Relaxed crystal structures

CuInCr4S8 (F-43m), relaxed in r2SCAN:
{"group": "F-43m", "cell": {"a": 10.076}, "sites": [["Cu", "4a", 0, 0, 0], ["In", "4c", 0.25, 0.25, 0.25], ["Cr", "16e", 0.6302, 0.6302, 0.6302], ["S", "16e", 0.3896, 0.3896, 0.3896], ["S", "16e", 0.8674, 0.8674, 0.8674]]}

MnCrS2 (R3m), relaxed in r2SCAN:
{"group": "R3m", "cell": {"a": 7.764, "c": 19.075}, "sites": [["Mn", "3a", 0, 0, 0], ["Mn", "9b", 0.1657, 0.8343, 0.8308], ["Cr", "3a", 0, 0, 0.5039], ["Cr", "9b", 0.1594, 0.8406, 0.3314], ["S", "3a", 0, 0, 0.382], ["S", "3a", 0, 0, 0.8769], ["S", "9b", 0.1625, 0.8375, 0.7056], ["S", "9b", 0.1656, 0.8344, 0.2069]]}

Li3CrS2 (F-43m), relaxed in r2SCAN:
{"group": "F-43m", "cell": {"a": 11.482}, "sites": [["Cr", "16e", 0.1251, 0.1251, 0.1251], ["Li", "16e", 0.3759, 0.3759, 0.3759], ["Li", "16e", 0.624, 0.624, 0.624], ["Li", "16e", 0.8738, 0.8738, 0.8738], ["S", "4a", 0, 0, 0], ["S", "4b", 0.5, 0.5, 0.5], ["S", "24g", -0.0027, 0.25, 0.25]]}

GaCr4S8 (F-43m), relaxed in r2SCAN:
{"group": "F-43m", "cell": {"a": 9.879}, "sites": [["Ga", "4c", 0.25, 0.25, 0.25], ["Cr", "16e", 0.6325, 0.6325, 0.6325], ["S", "16e", 0.3839, 0.3839, 0.3839], ["S", "16e", 0.8689, 0.8689, 0.8689]]}

LiCrS (F-43m), relaxed in r2SCAN:
{"group": "F-43m", "cell": {"a": 5.768}, "sites": [["S", "4a", 0, 0, 0], ["Cr", "4c", 0.25, 0.25, 0.25], ["Li", "4d", 0.75, 0.75, 0.75]]}

LiCrS (F-43m), relaxed in HSE06:
{"group": "F-43m", "cell": {"a": 5.812}, "sites": [["S", "4a", 0, 0, 0], ["Cr", "4c", 0.25, 0.25, 0.25], ["Li", "4d", 0.75, 0.75, 0.75]]}

FeCr4S8 (F-43m), relaxed in r2SCAN:
{"group": "F-43m", "cell": {"a": 9.846}, "sites": [["Fe", "4c", 0.25, 0.25, 0.25], ["Cr", "16e", 0.6302, 0.6302, 0.6302], ["S", "16e", 0.3827, 0.3827, 0.3827], ["S", "16e", 0.8679, 0.8679, 0.8679]]}

CrS (F-43m), relaxed in r2SCAN:
{"group": "F-43m", "cell": {"a": 5.461}, "sites": [["S", "4a", 0, 0, 0], ["Cr", "4c", 0.25, 0.25, 0.25]]}
